Relaxed structures from a DFT study of cyclo[CH(O)CHCHCHCH] adsorbed on Ru(0001)

They can include metastable forms and reference structures, such as a clean host or a free molecule. Learned potentials proposed many of the starting structures, and made any amorphous part.

A slab (C5H5ORu64), relaxed in rev-vdW-DF2 with the first 32 atoms held:
75
Lattice="10.8425 0 0 -5.4212 9.3898 0 0 0 22.5" pbc="T T F"
Ru 0 1.565 6
Ru 2.711 1.565 6
Ru 5.421 1.565 6
Ru 8.132 1.565 6
Ru -1.355 3.912 6
Ru 1.355 3.912 6
Ru 4.066 3.912 6
Ru 6.777 3.912 6
Ru -2.711 6.26 6
Ru 0 6.26 6
Ru 2.711 6.26 6
Ru 5.421 6.26 6
Ru -4.066 8.607 6
Ru -1.355 8.607 6
Ru 1.355 8.607 6
Ru 4.066 8.607 6
Ru 1.355 0.783 8.138
Ru 4.066 0.783 8.138
Ru 6.777 0.783 8.138
Ru 9.487 0.783 8.138
Ru 0 3.13 8.138
Ru 2.711 3.13 8.138
Ru 5.421 3.13 8.138
Ru 8.132 3.13 8.138
Ru -1.355 5.477 8.138
Ru 1.355 5.477 8.138
Ru 4.066 5.477 8.138
Ru 6.777 5.477 8.138
Ru -2.711 7.825 8.138
Ru 0 7.825 8.138
Ru 2.711 7.825 8.138
Ru 5.421 7.825 8.138
Ru -1.343 3.9 10.238
Ru 1.356 3.898 10.237
Ru 0.005 1.564 10.275
Ru 2.722 1.563 10.27
Ru 5.428 1.564 10.259
Ru 8.133 1.563 10.269
Ru 4.068 3.917 10.261
Ru 6.787 3.916 10.26
Ru -2.699 6.257 10.276
Ru 0.005 6.262 10.284
Ru 2.711 6.257 10.277
Ru 5.427 6.255 10.28
Ru -4.059 8.607 10.28
Ru -1.348 8.606 10.259
Ru 1.36 8.607 10.261
Ru 4.074 8.608 10.28
Ru 1.361 0.782 12.326
Ru 4.048 0.812 12.319
Ru 6.798 0.816 12.318
Ru 9.49 0.782 12.326
Ru 2.743 3.127 12.309
Ru 5.423 3.143 12.328
Ru 8.109 3.126 12.313
Ru 0.002 3.154 12.338
Ru 4.095 5.468 12.33
Ru 6.751 5.468 12.328
Ru -2.736 7.85 12.326
Ru 5.427 7.827 12.333
Ru 0.007 7.86 12.347
Ru 2.741 7.854 12.327
Ru -1.373 5.489 12.429
Ru 1.376 5.482 12.424
O 0.031 7.915 14.311
C -0.772 4.417 14.419
C 0.707 4.391 14.412
C 1.192 5.745 14.552
C -1.206 5.786 14.556
H 1.272 3.521 14.757
H -1.364 3.565 14.762
C 0.009 6.648 14.92
H 2.154 5.932 15.037
H -2.163 6.013 15.033
H 0.013 6.827 16.02

A slab (C5H5ORu64), relaxed in rev-vdW-DF2 with the first 32 atoms held:
75
Lattice="10.8425 0 0 -5.4212 9.3898 0 0 0 22.5" pbc="T T F"
Ru 0 1.565 6
Ru 2.711 1.565 6
Ru 5.421 1.565 6
Ru 8.132 1.565 6
Ru -1.355 3.912 6
Ru 1.355 3.912 6
Ru 4.066 3.912 6
Ru 6.777 3.912 6
Ru -2.711 6.26 6
Ru 0 6.26 6
Ru 2.711 6.26 6
Ru 5.421 6.26 6
Ru -4.066 8.607 6
Ru -1.355 8.607 6
Ru 1.355 8.607 6
Ru 4.066 8.607 6
Ru 1.355 0.783 8.138
Ru 4.066 0.783 8.138
Ru 6.777 0.783 8.138
Ru 9.487 0.783 8.138
Ru 0 3.13 8.138
Ru 2.711 3.13 8.138
Ru 5.421 3.13 8.138
Ru 8.132 3.13 8.138
Ru -1.355 5.477 8.138
Ru 1.355 5.477 8.138
Ru 4.066 5.477 8.138
Ru 6.777 5.477 8.138
Ru -2.711 7.825 8.138
Ru 0 7.825 8.138
Ru 2.711 7.825 8.138
Ru 5.421 7.825 8.138
Ru 6.768 3.907 10.241
Ru 0.009 1.563 10.278
Ru 2.718 1.558 10.266
Ru 5.43 1.563 10.27
Ru 8.136 1.572 10.266
Ru -1.349 3.892 10.261
Ru 1.359 3.906 10.268
Ru 4.076 3.906 10.267
Ru -2.692 6.25 10.256
Ru 0.013 6.267 10.26
Ru 2.723 6.257 10.268
Ru 5.421 6.258 10.258
Ru -4.043 8.604 10.278
Ru -1.36 8.604 10.283
Ru 1.364 8.612 10.276
Ru 4.072 8.614 10.287
Ru 1.363 0.797 12.334
Ru 4.067 0.786 12.335
Ru 6.775 0.777 12.332
Ru 9.48 0.777 12.326
Ru 0.049 3.119 12.348
Ru 2.722 3.129 12.325
Ru 5.405 3.119 12.321
Ru 1.414 5.502 12.309
Ru 4.05 5.467 12.321
Ru 6.755 5.519 12.31
Ru 2.707 7.83 12.33
Ru 5.397 7.846 12.313
Ru 0.034 7.857 12.326
Ru -1.244 5.47 12.378
Ru -2.723 7.77 12.383
Ru 8.121 3.153 12.465
O -3.658 6.516 14.058
C -0.891 4.281 14.399
C 8.834 3.319 14.514
C 7.609 4.066 14.52
C -1.41 5.624 14.507
H 0.13 4.024 14.708
C -2.894 5.546 14.808
H 8.968 2.341 14.977
H 6.697 3.652 14.955
H -0.818 6.427 14.953
H -3.1 5.758 15.88

A slab (C5H5ORu64), relaxed in rev-vdW-DF2 with the first 32 atoms held:
75
Lattice="10.8425 0 0 -5.4212 9.3898 0 0 0 22.5" pbc="T T F"
Ru 0 1.565 6
Ru 2.711 1.565 6
Ru 5.421 1.565 6
Ru 8.132 1.565 6
Ru -1.355 3.912 6
Ru 1.355 3.912 6
Ru 4.066 3.912 6
Ru 6.777 3.912 6
Ru -2.711 6.26 6
Ru 0 6.26 6
Ru 2.711 6.26 6
Ru 5.421 6.26 6
Ru -4.066 8.607 6
Ru -1.355 8.607 6
Ru 1.355 8.607 6
Ru 4.066 8.607 6
Ru 1.355 0.783 8.138
Ru 4.066 0.783 8.138
Ru 6.777 0.783 8.138
Ru 9.487 0.783 8.138
Ru 0 3.13 8.138
Ru 2.711 3.13 8.138
Ru 5.421 3.13 8.138
Ru 8.132 3.13 8.138
Ru -1.355 5.477 8.138
Ru 1.355 5.477 8.138
Ru 4.066 5.477 8.138
Ru 6.777 5.477 8.138
Ru -2.711 7.825 8.138
Ru 0 7.825 8.138
Ru 2.711 7.825 8.138
Ru 5.421 7.825 8.138
Ru 5.414 1.566 10.248
Ru 2.714 6.241 10.239
Ru 0.009 1.563 10.262
Ru 2.714 1.559 10.282
Ru 8.147 1.561 10.276
Ru -1.347 3.91 10.276
Ru 1.359 3.902 10.279
Ru 4.08 3.914 10.273
Ru 6.787 3.906 10.27
Ru -2.701 6.261 10.266
Ru 0.008 6.269 10.277
Ru 5.428 6.262 10.272
Ru -4.059 8.603 10.275
Ru -1.347 8.602 10.254
Ru 1.348 8.602 10.254
Ru 4.071 8.607 10.274
Ru 1.381 0.784 12.325
Ru 4.032 0.795 12.328
Ru 0.017 3.144 12.329
Ru 2.728 3.129 12.329
Ru 5.404 3.158 12.324
Ru 8.142 3.163 12.325
Ru 1.356 5.435 12.319
Ru -1.362 5.481 12.334
Ru 4.075 5.461 12.321
Ru 6.786 5.478 12.335
Ru -2.707 7.816 12.334
Ru 2.714 7.805 12.343
Ru 5.451 7.801 12.33
Ru 6.77 0.817 12.362
Ru 9.484 0.763 12.373
Ru 0.031 7.801 12.403
O 9.416 0.614 14.331
C 0.977 7.929 14.448
C 0.455 9.289 14.436
C 6.965 0.846 14.499
C 2.46 8.022 14.455
H 4.853 0.143 14.74
C 8.236 0.079 14.875
H 6.799 1.833 14.942
H 0.447 7.124 14.966
H 2.998 7.231 14.99
H 8.368 0.112 15.983

A slab (C5H5ORu64), relaxed in rev-vdW-DF2 with the first 32 atoms held:
75
Lattice="10.8425 0 0 -5.4212 9.3898 0 0 0 22.5" pbc="T T F"
Ru 0 1.565 6
Ru 2.711 1.565 6
Ru 5.421 1.565 6
Ru 8.132 1.565 6
Ru -1.355 3.912 6
Ru 1.355 3.912 6
Ru 4.066 3.912 6
Ru 6.777 3.912 6
Ru -2.711 6.26 6
Ru 0 6.26 6
Ru 2.711 6.26 6
Ru 5.421 6.26 6
Ru -4.066 8.607 6
Ru -1.355 8.607 6
Ru 1.355 8.607 6
Ru 4.066 8.607 6
Ru 1.355 0.783 8.138
Ru 4.066 0.783 8.138
Ru 6.777 0.783 8.138
Ru 9.487 0.783 8.138
Ru 0 3.13 8.138
Ru 2.711 3.13 8.138
Ru 5.421 3.13 8.138
Ru 8.132 3.13 8.138
Ru -1.355 5.477 8.138
Ru 1.355 5.477 8.138
Ru 4.066 5.477 8.138
Ru 6.777 5.477 8.138
Ru -2.711 7.825 8.138
Ru 0 7.825 8.138
Ru 2.711 7.825 8.138
Ru 5.421 7.825 8.138
Ru -2.703 6.257 10.245
Ru 0.016 1.567 10.268
Ru 2.721 1.569 10.265
Ru 5.428 1.565 10.275
Ru 8.141 1.562 10.289
Ru -1.348 3.912 10.274
Ru 1.362 3.908 10.265
Ru 4.067 3.913 10.273
Ru 6.782 3.909 10.257
Ru 0.002 6.257 10.267
Ru 2.722 6.263 10.269
Ru 5.417 6.271 10.257
Ru -4.061 8.603 10.265
Ru -1.348 8.609 10.271
Ru 1.358 8.602 10.274
Ru 4.072 8.602 10.257
Ru 1.347 0.788 12.348
Ru 4.094 0.808 12.326
Ru 6.764 0.789 12.33
Ru 9.474 0.792 12.323
Ru 2.703 3.122 12.327
Ru 5.416 3.119 12.324
Ru 8.136 3.124 12.324
Ru -0.003 3.165 12.329
Ru -1.325 5.464 12.337
Ru 1.355 5.479 12.33
Ru 4.045 5.47 12.323
Ru 6.772 5.473 12.342
Ru 0.041 7.833 12.323
Ru 2.672 7.812 12.329
Ru -2.657 7.833 12.402
Ru 5.393 7.848 12.466
O -5.045 9.285 13.984
C 6.815 5.909 14.438
C -2.745 6.625 14.429
C 5.763 6.942 14.477
C -2.952 8.043 14.545
H -1.804 6.132 14.711
C -4.424 8.276 14.847
H 6.715 4.968 14.988
H 4.812 6.696 14.961
H -2.199 8.689 15.002
H -4.594 8.603 15.893

A slab (C5H5ORu64), relaxed in rev-vdW-DF2 with the first 32 atoms held:
75
Lattice="10.8425 0 0 -5.4212 9.3898 0 0 0 22.5" pbc="T T F"
Ru 0 1.565 6
Ru 2.711 1.565 6
Ru 5.421 1.565 6
Ru 8.132 1.565 6
Ru -1.355 3.912 6
Ru 1.355 3.912 6
Ru 4.066 3.912 6
Ru 6.777 3.912 6
Ru -2.711 6.26 6
Ru 0 6.26 6
Ru 2.711 6.26 6
Ru 5.421 6.26 6
Ru -4.066 8.607 6
Ru -1.355 8.607 6
Ru 1.355 8.607 6
Ru 4.066 8.607 6
Ru 1.355 0.783 8.138
Ru 4.066 0.783 8.138
Ru 6.777 0.783 8.138
Ru 9.487 0.783 8.138
Ru 0 3.13 8.138
Ru 2.711 3.13 8.138
Ru 5.421 3.13 8.138
Ru 8.132 3.13 8.138
Ru -1.355 5.477 8.138
Ru 1.355 5.477 8.138
Ru 4.066 5.477 8.138
Ru 6.777 5.477 8.138
Ru -2.711 7.825 8.138
Ru 0 7.825 8.138
Ru 2.711 7.825 8.138
Ru 5.421 7.825 8.138
Ru 1.354 3.918 10.236
Ru 2.706 6.258 10.237
Ru 0.015 1.561 10.261
Ru 2.719 1.566 10.279
Ru 5.428 1.559 10.261
Ru 8.139 1.561 10.26
Ru -1.349 3.902 10.27
Ru 4.076 3.906 10.284
Ru 6.785 3.91 10.261
Ru -2.699 6.254 10.28
Ru 0.01 6.254 10.275
Ru 5.426 6.253 10.277
Ru -4.06 8.605 10.277
Ru -1.344 8.6 10.281
Ru 1.368 8.607 10.271
Ru 4.077 8.596 10.261
Ru 4.076 0.742 12.327
Ru 6.795 0.748 12.318
Ru 1.34 0.759 12.33
Ru 9.497 0.777 12.329
Ru -0.015 3.102 12.313
Ru 5.455 3.107 12.343
Ru 8.17 3.131 12.318
Ru -1.352 5.472 12.325
Ru 1.383 5.462 12.337
Ru 6.817 5.49 12.326
Ru -2.701 7.819 12.333
Ru 0.007 7.822 12.326
Ru 2.726 7.848 12.315
Ru 5.437 7.853 12.329
Ru 2.711 3.113 12.425
Ru 4.093 5.486 12.428
O 5.493 3.045 14.309
C 2.112 4.25 14.414
C 2.886 5.509 14.422
C 3.032 3.143 14.552
C 4.285 5.188 14.557
H 1.077 4.204 14.764
H 2.451 6.452 14.763
C 4.412 3.704 14.919
H 2.705 2.221 15.04
H 4.969 5.897 15.03
H 4.565 3.608 16.019
